Relaxed structures from a DFT study of these cases:
- MoCl5 adsorbed on a full inhibitor layer of butanoic acid (bound by nPrCOOH + OH* → C4H7O2* + H2O; 3.4 per nm²) on amorphous SiO2 with 4.1 OH per nm²
- the reaction [C4H7O2]* + MoCl5 → Cl* + [C4H7O2]MoCl4 at a full inhibitor layer of butanoic acid (bound by nPrCOOH + OH* → C4H7O2* + H2O; 3.4 per nm²) on amorphous SiO2 with 4.1 OH per nm²
- the reaction O-H* + MoCl5 → O-MoCl4* + HCl at a full inhibitor layer of butanoic acid (bound by nPrCOOH + OH* → C4H7O2* + H2O; 3.4 per nm²) on amorphous SiO2 with 4.1 OH per nm²
- MoCl5 adsorbed on a full inhibitor layer of butanoic acid (bound by nPrCOOH + OH* → C4H7O2* + H2O; 3.4 per nm²), less one molecule per cell, on amorphous SiO2 with 4.1 OH per nm²
- the reaction O-H* + MoCl5 → O-MoCl4* + HCl at a full inhibitor layer of butanoic acid (bound by nPrCOOH + OH* → C4H7O2* + H2O; 3.4 per nm²), less one molecule per cell, on amorphous SiO2 with 4.1 OH per nm²
- the reaction [C4H7O2]* + MoCl5 → Cl* + [C4H7O2]MoCl4 at a full inhibitor layer of butanoic acid (bound by nPrCOOH + OH* → C4H7O2* + H2O; 3.4 per nm²), less one molecule per cell, on amorphous SiO2 with 4.1 OH per nm²

They can include metastable forms and reference structures, such as a clean host or a free molecule. Learned potentials proposed many of the starting structures, and made any amorphous part.

A slab (C20Cl4H41MoO65Si29, net moment 1 μB), relaxed in r2SCAN+rVV10 with the first 34 atoms held:
160
Lattice="12.0481 0 0 -0.1842 12.0409 0 0 0 30" pbc="T T F"
H 6.495 8.504 6
H 1.397 2.37 6.221
H 5.891 4.253 6.189
H 11.44 11.547 6.235
O 0.269 11.591 6.618
O 0.771 2.226 6.933
O 8.161 3.645 7.092
H 10.633 4.226 7.212
Si 6.606 3.958 7.436
Si 6.571 8.685 7.449
Si 0.771 0.764 7.654
O 7.192 10.182 7.744
H 2.94 4.14 7.884
Si 9.444 3.98 8.027
O 5.941 2.668 8.148
O 7.549 7.546 8.092
O 5.076 8.57 8.086
O 2.237 0.405 8.21
O 6.488 5.182 8.481
O 9.145 0.083 8.704
O 11.695 0.874 8.784
O 9.067 5.368 8.81
O 3.884 10.753 8.875
O 9.703 2.679 8.951
Si 7.654 6.183 8.968
Si 7.948 10.878 9.001
Si 3.326 0.06 9.346
Si 10.2 1.178 9.301
Si 4.285 9.267 9.312
O 8.806 9.659 9.647
O 2.968 8.441 9.835
O 6.863 11.426 10.101
O 5.329 9.28 10.562
O 2.308 11.819 10.685
Si 3.016 4.305 9.322
O 3.044 5.9 9.445
O 4.471 1.164 9.659
Si 5.36 2.518 9.673
O 4.375 3.747 9.986
O 1.795 3.624 10.139
O 7.324 6.398 10.546
Si 2.848 7.021 10.557
O 10.285 1.069 10.904
O 6.484 2.642 10.853
O 1.374 6.807 11.194
Si 9.208 9.463 11.209
O 11.681 3.253 11.438
O 10.705 9.963 11.467
Si 1.238 3.325 11.63
O 4.109 7.034 11.591
O 8.999 3.188 11.697
O 8.979 7.952 11.732
Si 7.11 11.466 11.714
Si 10.404 2.376 11.866
Si 4.943 8.414 11.912
Si 7.581 2.468 12.041
Si 7.642 7.07 11.973
Si 1.976 0.304 12.123
O 7.846 0.877 12.134
O 8.229 10.387 12.079
O 1.918 1.946 12.195
O 0.284 11.841 12.308
O 6.379 7.961 12.498
O 1.52 4.615 12.607
Si 1.045 6.18 12.65
O 5.886 11.125 12.714
Si 11.393 10.625 12.773
O 3.94 9.255 12.851
O 11.55 6.317 13.148
O 7.904 6.011 13.197
O 2.686 11.615 13.265
O 10.662 1.915 13.378
O 0.212 9.399 13.36
O 7.253 2.909 13.582
H 5.528 5.36 13.579
O 1.841 7.18 13.665
O 10.291 11.317 13.757
Si 3.327 10.282 13.953
H 3.21 4.541 14.141
H 4.407 3.248 14.24
Si 10.29 0.75 14.425
Si 1.099 8.486 14.355
Si 5.919 11.29 14.353
H 4.085 7.075 14.456
O 6.201 0.812 14.632
C 5.202 5.236 14.613
C 4.092 4.197 14.678
Si 8.154 6.465 14.735
Si 11.124 6.616 14.708
O 9.606 7.163 14.745
O 8.796 1.087 14.94
Si 7.372 1.879 14.859
O 2.286 9.438 14.871
O 7.221 10.476 14.945
O 4.52 10.752 14.91
H 6.055 4.853 15.181
C 4.724 6.564 15.184
O 7.032 7.497 15.275
O 11.221 5.162 15.421
O 0.04 7.76 15.359
O 11.337 0.937 15.666
H 3.818 3.991 15.714
C 5.706 7.592 15.671
H 9.598 10.365 15.783
O 8.232 5.362 15.987
H 4.074 6.394 16.048
O 0.02 10.949 16.017
H 1.673 5.218 16.198
C 0.133 0.076 16.305
O 7.089 2.575 16.302
C 7.578 10.634 16.266
O 5.403 8.504 16.377
H 8.81 8.954 16.355
C 11.739 4.561 16.542
C 8.907 10.023 16.558
H 1.661 1.396 16.844
O 4.946 2.023 16.805
O 11.166 3.621 17.01
C 0.968 5.17 17.038
H 2.361 10.493 17.035
O 6.87 11.239 17.029
C 6.08 2.102 17.168
H 0.741 6.213 17.28
C 0.913 0.783 17.368
H 3.352 11.902 17.419
H 9.861 0.371 17.654
H 0.237 1.502 17.837
Mo 8.08 5.766 17.782
C 2.633 11.187 17.826
H 2.115 3.572 17.91
Cl 10.149 6.837 17.901
H 10.515 9.842 17.896
C 9.499 10.241 17.947
Cl 5.916 4.974 17.961
C 1.574 4.463 18.242
H 7.539 1.193 18.341
H 3.27 5.819 18.372
C 1.408 11.904 18.376
C 6.625 1.758 18.511
C 9.533 11.682 18.454
H 3.138 10.615 18.607
H 8.969 9.623 18.672
H 0.677 11.176 18.742
Cl 7.267 7.616 18.766
H 5.265 0.146 18.876
H 0.766 4.111 18.888
H 6.937 2.696 18.975
C 2.503 5.387 19.017
H 8.602 11.932 18.957
H 3.898 2.251 19.106
H 1.877 0.476 19.235
H 10.34 11.817 19.177
Cl 8.843 4.295 19.276
C 5.653 1.013 19.413
H 1.942 6.214 19.459
H 3.013 4.855 19.82
C 4.513 1.883 19.929
H 6.225 0.623 20.26
H 4.899 2.75 20.473
H 3.87 1.322 20.609

A slab (C20H42O65Si29), relaxed in r2SCAN+rVV10 with the first 34 atoms held:
156
Lattice="12.0481 0 0 -0.1842 12.0409 0 0 0 30" pbc="T T F"
H 6.495 8.504 6
H 1.397 2.37 6.221
H 5.891 4.253 6.189
H 11.44 11.547 6.236
O 0.269 11.591 6.618
O 0.771 2.226 6.933
O 8.161 3.645 7.092
H 10.633 4.226 7.212
Si 6.606 3.958 7.436
Si 6.571 8.685 7.449
Si 0.771 0.764 7.654
O 7.192 10.182 7.744
H 2.94 4.14 7.884
Si 9.444 3.98 8.027
O 5.941 2.668 8.148
O 7.549 7.546 8.092
O 5.076 8.57 8.086
O 2.237 0.405 8.21
O 6.488 5.182 8.481
O 9.145 0.083 8.704
O 11.695 0.874 8.784
O 9.067 5.368 8.81
O 3.884 10.753 8.875
O 9.703 2.679 8.951
Si 7.654 6.183 8.968
Si 7.948 10.878 9.001
Si 3.326 0.06 9.346
Si 10.2 1.178 9.301
Si 4.285 9.267 9.312
O 8.806 9.659 9.647
O 2.968 8.441 9.835
O 6.863 11.426 10.101
O 5.329 9.28 10.562
O 2.308 11.819 10.685
Si 3.007 4.302 9.331
O 2.995 5.896 9.478
O 4.468 1.167 9.66
Si 5.352 2.519 9.654
O 4.378 3.752 9.987
O 1.804 3.592 10.152
O 7.308 6.454 10.52
Si 2.838 7.029 10.588
O 6.54 2.637 10.759
O 10.328 1.098 10.906
Si 9.206 9.476 11.216
O 1.394 6.799 11.3
O 11.736 3.278 11.539
O 10.687 10.007 11.495
O 4.125 7.037 11.591
O 9.042 3.181 11.745
Si 1.303 3.317 11.67
O 9.011 7.962 11.729
Si 7.109 11.477 11.713
Si 10.455 2.376 11.906
Si 4.974 8.401 11.923
Si 7.602 2.459 11.959
Si 7.673 7.077 11.959
Si 1.997 0.294 12.132
O 7.903 0.877 12.082
O 8.193 10.369 12.091
O 1.97 1.932 12.223
O 0.298 11.845 12.285
O 6.409 7.949 12.52
O 1.692 4.584 12.642
O 5.884 11.237 12.746
Si 1.156 6.125 12.766
Si 11.421 10.642 12.79
O 3.997 9.245 12.89
O 7.986 5.921 13.032
O 2.755 11.601 13.226
O 0.26 9.403 13.333
O 10.729 1.859 13.406
O 7.071 2.866 13.439
O 11.703 6.106 13.4
O 1.917 7.199 13.736
O 10.328 11.287 13.836
H 5.83 5.049 13.899
H 3.799 3.88 14.019
Si 3.351 10.283 13.96
Si 10.254 0.735 14.446
Si 1.136 8.508 14.357
Si 5.9 11.355 14.385
H 4.717 6.233 14.53
Si 8.502 5.776 14.559
O 9.138 4.304 14.731
O 6.15 0.863 14.781
O 8.728 1.1 14.846
Si 7.341 1.942 14.753
C 5.213 5.281 14.766
Si 11.236 6.57 14.907
O 9.659 6.888 14.851
O 2.297 9.479 14.9
O 4.53 10.749 14.949
C 4.178 4.183 14.997
O 7.187 10.487 14.951
O 0.717 11.945 15.183
H 4.674 3.308 15.425
O 0.049 7.872 15.383
H 2.525 5.49 15.508
H 9.273 3.986 15.65
O 7.323 6.102 15.642
H 9.492 9.964 15.743
O 11.07 0.906 15.88
H 2.259 3.794 15.901
C 3.009 4.587 15.883
O 11.634 5.323 15.926
C 6.105 5.548 15.947
H 3.139 1.106 15.952
C 0.29 0.459 16.063
O 7.127 2.856 16.082
C 7.553 10.622 16.262
C 8.814 9.894 16.598
H 8.573 8.827 16.677
H 3.339 4.785 16.904
C 3.303 1.007 17.027
O 6.899 11.287 17.028
O 5.819 5.356 17.095
H 4.284 0.55 17.163
C 7.822 2.909 17.249
O 8.972 3.29 17.266
C 11.414 5.489 17.264
H 11.503 9.963 17.299
H 2.075 11.18 17.303
C 0.809 0.713 17.444
H 3.332 2.012 17.458
H 0.773 1.794 17.609
C 2.212 0.165 17.678
H 1.006 4.248 17.661
O 10.765 6.414 17.681
H 9.551 11.498 17.812
H 11.479 3.504 17.888
C 9.457 10.409 17.881
H 0.076 0.29 18.135
C 0.012 4.415 18.081
C 10.815 9.768 18.127
H 6.605 1.493 18.167
H 10.731 8.686 18.217
C 6.995 2.488 18.41
H 6.124 3.154 18.409
H 8.786 10.215 18.721
H 2.384 0.114 18.757
H 11.272 10.151 19.042
C 0.073 4.727 19.571
H 8.59 1.854 19.686
C 7.709 2.498 19.747
H 0.443 5.747 19.705
H 10.027 5.202 19.835
H 8.074 3.506 19.955
H 0.816 4.065 20.023
H 10.438 3.525 20.193
C 10.785 4.556 20.276
H 6.418 1.02 20.665
C 6.79 2.028 20.864
H 5.926 2.688 20.963
H 10.865 4.798 21.337
H 7.304 2.013 21.825

A slab (C20Cl5H42MoO65Si29, net moment 1 μB), relaxed in r2SCAN+rVV10 with the first 34 atoms held:
162
Lattice="12.0481 0 0 -0.1842 12.0409 0 0 0 30" pbc="T T F"
H 6.495 8.504 6
H 1.397 2.37 6.221
H 5.891 4.253 6.189
H 11.44 11.547 6.235
O 0.269 11.591 6.618
O 0.771 2.226 6.933
O 8.161 3.645 7.092
H 10.633 4.226 7.212
Si 6.606 3.958 7.436
Si 6.571 8.685 7.449
Si 0.771 0.764 7.654
O 7.192 10.182 7.744
H 2.94 4.14 7.884
Si 9.444 3.98 8.027
O 5.941 2.668 8.148
O 7.549 7.546 8.092
O 5.076 8.57 8.086
O 2.237 0.405 8.21
O 6.488 5.182 8.481
O 9.145 0.083 8.704
O 11.695 0.874 8.784
O 9.067 5.368 8.81
O 3.884 10.753 8.875
O 9.703 2.679 8.951
Si 7.654 6.183 8.968
Si 7.948 10.878 9.001
Si 3.326 0.06 9.346
Si 10.2 1.178 9.301
Si 4.285 9.267 9.312
O 8.806 9.659 9.647
O 2.968 8.441 9.835
O 6.863 11.426 10.101
O 5.329 9.28 10.562
O 2.308 11.819 10.685
Si 3.007 4.296 9.327
O 3.001 5.89 9.472
O 4.469 1.164 9.659
Si 5.352 2.517 9.653
O 4.373 3.746 9.992
O 1.796 3.576 10.131
O 7.309 6.445 10.521
Si 2.837 7.026 10.578
O 6.544 2.633 10.75
O 10.329 1.104 10.909
Si 9.209 9.478 11.217
O 1.381 6.793 11.268
O 10.687 10.006 11.521
O 11.736 3.28 11.552
O 4.118 7.035 11.589
Si 1.306 3.309 11.654
O 9.008 7.963 11.721
Si 7.108 11.477 11.711
O 9.039 3.183 11.758
Si 10.452 2.378 11.915
Si 4.968 8.4 11.922
Si 7.594 2.466 11.962
Si 7.668 7.08 11.956
Si 1.991 0.281 12.136
O 7.89 0.881 12.097
O 8.195 10.372 12.088
O 1.963 1.922 12.213
O 0.297 11.828 12.324
O 6.405 7.951 12.513
O 1.729 4.586 12.601
Si 1.171 6.124 12.737
O 5.88 11.215 12.734
Si 11.395 10.642 12.835
O 3.988 9.252 12.876
O 7.993 5.938 13.046
O 2.748 11.605 13.244
O 10.711 1.875 13.425
O 7.039 2.895 13.425
O 11.741 6.056 13.404
O 0.198 9.392 13.413
O 1.928 7.212 13.688
O 10.267 11.318 13.829
H 3.878 2.783 13.948
Si 3.353 10.277 13.964
H 3.514 5.178 14.182
Si 1.146 8.491 14.373
Si 5.904 11.34 14.371
Si 10.201 0.759 14.461
Si 8.485 5.913 14.585
O 6.132 0.853 14.734
Si 7.277 1.978 14.748
H 5.175 4.773 14.667
O 9.737 6.926 14.796
O 8.692 1.187 14.878
O 8.934 4.411 14.948
C 4.12 4.661 14.924
Si 11.289 6.526 14.914
O 2.307 9.467 14.898
O 7.203 10.498 14.946
O 4.537 10.741 14.948
C 3.751 3.165 14.964
H 1.59 3.476 14.955
H 2.117 1.827 15.32
O 0.591 11.776 15.259
O 0.124 7.795 15.425
C 2.347 2.882 15.469
H 4.473 2.64 15.59
Cl 7.014 6.64 15.779
H 9.513 9.997 15.776
O 11.003 0.873 15.91
H 8.946 4.135 15.891
O 11.596 5.241 15.911
C 0.174 0.319 16.128
O 6.905 2.881 16.05
C 3.892 5.316 16.225
C 7.559 10.633 16.261
H 2.271 3.098 16.538
O 2.813 5.918 16.537
H 8.558 8.817 16.611
C 8.806 9.885 16.604
H 2.742 0.173 17.022
O 6.91 11.31 17.02
O 4.767 5.318 17.161
C 11.232 5.338 17.224
C 7.424 2.977 17.294
Cl 4.452 8.384 17.407
H 11.45 9.799 17.394
C 0.684 0.527 17.519
O 8.542 3.414 17.459
O 10.599 6.285 17.622
H 1.721 10.803 17.612
H 0.762 1.609 17.672
H 11.097 3.311 17.709
H 0.675 3.965 17.721
C 1.833 11.88 17.771
C 9.41 10.319 17.932
H 9.541 11.406 17.92
H 6.031 1.6 18.026
C 11.697 4.172 18.034
H 11.959 0.194 18.219
C 10.734 9.617 18.201
C 6.451 2.56 18.347
H 5.627 3.282 18.278
H 10.601 8.537 18.264
Mo 3.611 6.495 18.421
H 8.699 10.113 18.736
Cl 1.638 7.454 18.841
H 11.183 9.962 19.135
C 2.545 0.118 19.17
H 8.823 1.392 19.237
H 2.694 1.19 19.329
Cl 2.936 4.446 19.323
H 3.317 11.659 19.33
C 11.614 4.373 19.543
H 7.476 0.365 19.714
H 9.59 5.144 19.664
C 7.019 2.483 19.753
H 0.068 5.311 19.797
C 7.978 1.311 19.925
H 9.722 3.406 19.912
H 1.665 11.805 19.935
H 7.514 3.426 19.994
H 0.153 3.579 20.012
Cl 5.244 6.593 19.967
C 10.204 4.363 20.11
H 6.181 2.382 20.449
H 8.376 1.272 20.941
H 10.225 4.516 21.191

A slab (C16ClH35O63Si29), relaxed in r2SCAN+rVV10 with the first 34 atoms held:
144
Lattice="12.0481 0 0 -0.1842 12.0409 0 0 0 30" pbc="T T F"
H 6.495 8.504 6
H 1.397 2.37 6.221
H 5.891 4.253 6.189
H 11.44 11.547 6.235
O 0.269 11.591 6.618
O 0.771 2.226 6.933
O 8.161 3.645 7.092
H 10.633 4.226 7.212
Si 6.606 3.958 7.436
Si 6.571 8.685 7.449
Si 0.771 0.764 7.654
O 7.192 10.182 7.744
H 2.94 4.14 7.884
Si 9.444 3.98 8.027
O 5.941 2.668 8.148
O 7.549 7.546 8.092
O 5.076 8.57 8.086
O 2.237 0.405 8.21
O 6.488 5.182 8.481
O 9.145 0.083 8.704
O 11.695 0.874 8.784
O 9.067 5.368 8.81
O 3.884 10.753 8.875
O 9.703 2.679 8.951
Si 7.654 6.183 8.968
Si 7.948 10.878 9.001
Si 3.326 0.06 9.346
Si 10.2 1.178 9.301
Si 4.285 9.267 9.312
O 8.806 9.659 9.647
O 2.968 8.441 9.835
O 6.863 11.426 10.101
O 5.329 9.28 10.562
O 2.308 11.819 10.685
Si 3.003 4.297 9.33
O 3.013 5.892 9.459
O 4.473 1.162 9.659
Si 5.353 2.518 9.656
O 4.37 3.743 9.988
O 1.792 3.603 10.156
O 7.314 6.453 10.522
Si 2.857 7.022 10.571
O 6.536 2.646 10.766
O 10.32 1.091 10.908
Si 9.202 9.477 11.214
O 1.411 6.796 11.272
O 10.691 9.991 11.478
O 11.727 3.26 11.56
O 4.139 7.03 11.577
Si 1.296 3.309 11.674
O 9.009 7.968 11.738
Si 7.103 11.479 11.712
O 9.037 3.171 11.77
Si 10.447 2.357 11.925
Si 4.977 8.394 11.922
Si 7.588 2.464 11.976
Si 7.674 7.077 11.961
Si 1.994 0.289 12.133
O 7.885 0.88 12.084
O 8.199 10.38 12.091
O 1.967 1.925 12.218
O 0.298 11.826 12.284
O 6.413 7.948 12.522
O 1.677 4.579 12.644
Si 1.157 6.125 12.728
O 5.873 11.234 12.741
Si 11.427 10.615 12.773
O 3.993 9.23 12.893
O 8.016 5.926 13.034
O 2.745 11.582 13.223
O 11.675 6.171 13.291
O 0.261 9.381 13.331
O 10.72 1.819 13.422
O 7.053 2.866 13.459
O 1.918 7.17 13.728
O 10.347 11.24 13.841
Si 3.344 10.27 13.957
Si 1.14 8.478 14.347
Si 10.225 0.684 14.441
Si 5.877 11.363 14.378
Si 8.534 5.701 14.541
O 9.149 4.221 14.657
O 6.111 0.868 14.781
O 8.692 1.05 14.801
Si 7.324 1.923 14.758
Si 11.289 6.51 14.85
O 9.702 6.771 14.938
O 2.279 9.473 14.898
O 7.154 10.482 14.945
O 4.516 10.744 14.952
O 0.959 0.289 15.172
O 0.057 7.825 15.372
H 9.351 3.879 15.559
O 11.788 5.171 15.672
Cl 6.993 6.052 15.831
H 9.44 9.76 15.806
O 10.949 0.747 15.933
C 0.2 0.391 16.104
O 7.164 2.763 16.155
C 7.544 10.576 16.248
H 8.29 8.625 16.433
H 1.399 3.587 16.649
C 8.666 9.646 16.574
C -0.041 5.077 17.014
O 7.012 11.337 17.019
H 11.872 3.002 17.123
O 9.153 3.187 17.098
H 2.201 11.141 17.137
C 7.984 2.88 17.215
H 2.58 0.808 17.432
C 0.584 3.758 17.359
C 0.548 0.126 17.535
H 11.156 8.939 17.599
O 11.715 5.958 17.776
H 11.842 11.278 17.836
C 1.851 11.961 17.768
C 9.214 9.846 17.976
H 0.142 0.939 18.147
H 9.569 10.877 18.07
H 9.971 7.829 18.242
C 10.323 8.86 18.301
H 6.634 1.778 18.381
C 7.279 2.653 18.513
H 6.604 3.509 18.633
H 9.601 1.137 18.738
H 8.395 9.749 18.694
C 1.047 3.651 18.805
H 1.706 2.781 18.887
H 1.654 4.526 19.049
C 2.153 11.67 19.23
H 10.714 9.019 19.309
H 3.222 11.525 19.388
H 8.308 0.328 19.614
C 8.988 1.182 19.641
H 11.329 2.654 19.567
H 1.64 10.763 19.561
C 8.213 2.493 19.702
H 8.902 3.34 19.737
C 11.947 3.525 19.797
H 11.309 4.407 19.762
H 2.008 0.448 19.876
H 9.647 1.069 20.504
H 7.617 2.529 20.617
H 0.271 3.412 20.817

A molecule (C4Cl4H7MoO2, net moment 1 μB), relaxed in r2SCAN+rVV10:
18
C4Cl4H7MoO2
C -1.11 -1.79 -1.112
C 0.042 -1.049 -1.776
C 0.021 0.449 -1.466
C 0.23 0.736 -0.026
O 1.066 0.089 0.686
O -0.393 1.655 0.596
H -1.084 -2.852 -1.356
H -1.065 -1.699 -0.024
H -2.073 -1.394 -1.441
H -0.002 -1.17 -2.86
H 0.998 -1.464 -1.448
H 0.828 0.964 -2
H -0.917 0.918 -1.768
Mo 0.625 1.239 2.397
Cl 2.26 2.721 1.699
Cl 2.115 0.069 3.59
Cl -0.496 2.871 3.438
Cl -1.044 -0.295 2.871

A slab (C16Cl5H36MoO64Si29, net moment 1 μB), relaxed in r2SCAN+rVV10 with the first 34 atoms held:
151
Lattice="12.0481 0 0 -0.1842 12.0409 0 0 0 27.5" pbc="T T F"
H 6.495 8.504 6
H 1.397 2.37 6.221
H 5.891 4.253 6.189
H 11.44 11.547 6.235
O 0.269 11.591 6.618
O 0.771 2.226 6.933
O 8.161 3.645 7.092
H 10.633 4.226 7.212
Si 6.606 3.958 7.436
Si 6.571 8.685 7.449
Si 0.771 0.764 7.654
O 7.192 10.182 7.743
H 2.94 4.14 7.884
Si 9.444 3.98 8.027
O 5.941 2.668 8.148
O 7.549 7.546 8.092
O 5.076 8.57 8.086
O 2.237 0.405 8.21
O 6.488 5.182 8.481
O 9.145 0.083 8.704
O 11.695 0.874 8.784
O 9.067 5.368 8.81
O 3.884 10.753 8.875
O 9.703 2.679 8.951
Si 7.654 6.183 8.968
Si 7.948 10.878 9
Si 3.326 0.06 9.347
Si 10.2 1.178 9.301
Si 4.285 9.267 9.312
O 8.806 9.659 9.647
O 2.968 8.441 9.835
O 6.863 11.426 10.101
O 5.329 9.28 10.562
O 2.308 11.819 10.685
Si 3.01 4.296 9.331
O 3.006 5.89 9.479
O 4.47 1.164 9.657
Si 5.358 2.514 9.658
O 4.378 3.746 9.992
O 1.8 3.592 10.149
O 7.306 6.46 10.517
Si 2.842 7.028 10.582
O 6.539 2.625 10.77
O 10.336 1.096 10.905
Si 9.199 9.483 11.216
O 1.39 6.806 11.281
O 11.729 3.272 11.548
O 10.677 10.021 11.487
O 4.121 7.04 11.596
Si 1.295 3.312 11.665
O 9.021 7.964 11.729
Si 7.102 11.48 11.716
O 9.041 3.174 11.752
Si 10.451 2.364 11.918
Si 7.681 7.083 11.95
Si 4.977 8.402 11.925
Si 7.605 2.44 11.972
Si 1.994 0.294 12.132
O 7.936 0.864 12.063
O 8.163 10.345 12.092
O 1.973 1.934 12.223
O 0.293 11.852 12.281
O 6.409 7.932 12.524
O 1.675 4.589 12.63
Si 1.141 6.129 12.738
Si 11.414 10.649 12.783
O 5.874 11.291 12.759
O 4.011 9.247 12.9
O 8.026 5.919 13.008
O 2.747 11.594 13.225
O 11.674 6.126 13.349
O 0.258 9.407 13.313
O 10.731 1.837 13.414
O 7.062 2.834 13.444
H 3.838 3.781 13.732
H 5.873 4.95 13.671
O 1.892 7.189 13.73
O 10.31 11.269 13.825
Si 3.352 10.285 13.967
H 4.693 6.105 14.26
Si 1.123 8.511 14.342
Si 10.223 0.713 14.446
Si 5.896 11.382 14.405
C 5.222 5.174 14.513
Si 8.542 5.656 14.506
O 9.17 4.19 14.608
C 4.203 4.05 14.726
O 8.704 1.085 14.828
Si 7.332 1.97 14.814
O 6.145 0.873 14.86
Si 11.267 6.528 14.885
O 2.291 9.469 14.89
O 7.172 10.471 14.923
O 9.67 6.74 14.973
O 4.522 10.764 14.957
H 4.713 3.166 15.115
O 0.702 11.945 15.175
H 2.597 5.371 15.358
O 0.013 7.873 15.352
H 2.238 3.649 15.518
H 9.618 3.967 15.468
C 3.023 4.401 15.622
O 7.287 5.947 15.555
C 6.055 5.512 15.705
H 9.485 9.836 15.747
O 11.024 0.834 15.892
O 11.802 5.342 15.873
H 3.044 1.16 16.013
C 0.244 0.393 16.074
O 7.185 2.986 16.055
C 7.55 10.533 16.239
H 8.421 8.635 16.418
C 8.741 9.678 16.534
H 3.318 4.449 16.67
O 5.555 5.471 16.829
H 6.891 2.666 16.916
O 10.474 3.837 16.857
C 11.41 4.6 16.933
O 6.953 11.213 17.032
C 3.19 1.051 17.09
H 4.203 0.678 17.247
H 2.099 11.144 17.269
C 0.724 0.56 17.483
H 3.123 2.042 17.548
H 11.307 9.159 17.52
C 2.162 0.103 17.695
H 0.584 1.613 17.754
H 1.229 4.447 17.862
C 9.307 9.915 17.925
H 9.602 10.966 18.013
H 0.02 0.008 18.118
C 0.221 4.787 18.137
Cl 6.082 8.029 18.131
H 10.183 7.951 18.147
C 10.486 9 18.223
H 0.338 5.865 18.296
Cl 8.217 5.549 18.528
H 8.513 9.763 18.659
H 2.337 0.01 18.769
Mo 5.948 5.879 18.912
Cl 5.701 3.57 18.985
Cl 3.634 6.06 19.07
H 11.601 3.024 19.162
H 10.867 9.163 19.232
C 11.759 4.082 19.383
H 10.775 4.483 19.64
H 1.656 3.821 20.312
C 0.677 4.244 20.548
H 0.831 5.297 20.791
Cl 6.261 6.348 21.076
H 0.299 3.745 21.441

A slab (C16Cl5H36MoO64Si29, net moment 1 μB), relaxed in r2SCAN+rVV10 with the first 34 atoms held:
151
Lattice="12.0481 0 0 -0.1842 12.0409 0 0 0 27.5" pbc="T T F"
H 6.495 8.504 6
H 1.397 2.37 6.221
H 5.891 4.253 6.189
H 11.44 11.547 6.235
O 0.269 11.591 6.618
O 0.771 2.226 6.933
O 8.161 3.645 7.092
H 10.633 4.226 7.212
Si 6.606 3.958 7.436
Si 6.571 8.685 7.449
Si 0.771 0.764 7.654
O 7.192 10.182 7.743
H 2.94 4.14 7.884
Si 9.444 3.98 8.027
O 5.941 2.668 8.148
O 7.549 7.546 8.092
O 5.076 8.57 8.086
O 2.237 0.405 8.21
O 6.488 5.182 8.481
O 9.145 0.083 8.704
O 11.695 0.874 8.784
O 9.067 5.368 8.81
O 3.884 10.753 8.875
O 9.703 2.679 8.951
Si 7.654 6.183 8.968
Si 7.948 10.878 9
Si 3.326 0.06 9.347
Si 10.2 1.178 9.301
Si 4.285 9.267 9.312
O 8.806 9.659 9.647
O 2.968 8.441 9.835
O 6.863 11.426 10.101
O 5.329 9.28 10.562
O 2.308 11.819 10.685
Si 3.01 4.296 9.332
O 3.016 5.891 9.471
O 4.472 1.162 9.656
Si 5.358 2.514 9.66
O 4.377 3.743 9.989
O 1.799 3.602 10.158
O 7.293 6.465 10.506
Si 2.855 7.026 10.575
O 6.534 2.623 10.778
O 10.321 1.085 10.905
Si 9.188 9.483 11.22
O 1.399 6.814 11.265
O 11.714 3.262 11.528
O 10.664 10.015 11.512
O 4.128 7.037 11.593
Si 1.28 3.308 11.667
O 9.015 7.964 11.726
Si 7.095 11.488 11.714
O 9.032 3.169 11.765
Si 10.44 2.355 11.915
Si 7.684 7.068 11.938
Si 4.987 8.393 11.93
Si 7.588 2.45 11.992
Si 1.985 0.285 12.133
O 7.918 0.871 12.084
O 8.15 10.348 12.097
O 1.952 1.926 12.22
O 0.288 11.829 12.285
O 6.422 7.921 12.523
O 1.623 4.593 12.638
Si 1.116 6.142 12.712
O 5.851 11.302 12.739
Si 11.399 10.646 12.809
O 8.079 5.872 12.941
O 4.024 9.237 12.912
O 2.732 11.57 13.221
O 11.627 6.213 13.269
O 10.733 1.843 13.414
O 0.218 9.398 13.372
O 7.057 2.858 13.468
O 1.87 7.17 13.735
O 10.305 11.279 13.853
Si 3.349 10.271 13.969
H 3.419 4.498 14.34
Si 1.116 8.493 14.36
Si 5.874 11.396 14.38
Si 10.223 0.73 14.46
Si 8.546 5.634 14.452
H 5.143 4.228 14.56
O 9.174 4.166 14.678
O 8.711 1.123 14.838
Si 7.327 1.981 14.835
Si 11.252 6.53 14.835
O 6.141 0.879 14.854
H 4.63 6.649 14.947
O 9.649 6.735 14.935
O 2.29 9.45 14.898
O 7.182 10.607 14.977
O 4.508 10.787 14.958
C 4.226 4.521 15.072
O 0.891 0.005 15.179
H 10.005 4.116 15.173
O 7.089 5.847 15.233
O 0.028 7.82 15.392
O 11.642 5.167 15.656
C 4.356 5.904 15.697
H 4.008 3.764 15.83
O 6.488 8.63 15.796
C 7.314 9.507 15.762
O 11.007 0.867 15.914
C 0.234 0.438 16.096
H 2.983 1.275 16.087
H 3.389 6.219 16.1
H 9.326 10.133 16.082
O 7.142 2.888 16.153
C 6.779 5.802 16.497
C 8.561 9.545 16.593
H 7.909 3.036 16.72
O 0.817 3.624 16.673
C 0.402 4.745 16.698
H 8.915 8.52 16.709
C 5.35 5.954 16.849
C 3.123 1.138 17.161
H 4.154 0.819 17.321
O 7.692 5.66 17.329
H 2.124 11.184 17.252
H 1.208 6.573 17.378
H 5.302 6.913 17.376
H 8.726 0.187 17.466
C 0.681 0.518 17.521
H 6.854 11.715 17.464
H 2.986 2.108 17.642
H 5.135 5.195 17.607
C 2.138 0.117 17.72
C 0.599 5.756 17.782
H 0.484 1.536 17.87
H 11.667 6.197 17.978
C 8.27 10.136 17.986
C 7.813 11.59 17.972
H 2.978 4.355 18.112
H -0.182 11.913 18.091
Cl 9.678 3.763 18.333
H 7.528 9.505 18.483
H 9.189 10.043 18.57
H 3.217 5.954 18.833
H 2.128 12.029 18.791
C 2.716 4.991 18.961
H 7.691 11.963 18.99
C 1.21 5.179 19.052
Cl 9.596 6.96 19.141
Cl 6.478 3.592 19.198
H 0.719 4.228 19.275
Mo 8.107 5.199 19.371
H 3.119 4.529 19.863
H 0.971 5.854 19.878
Cl 6.524 6.768 19.985
Cl 8.7 4.608 21.443
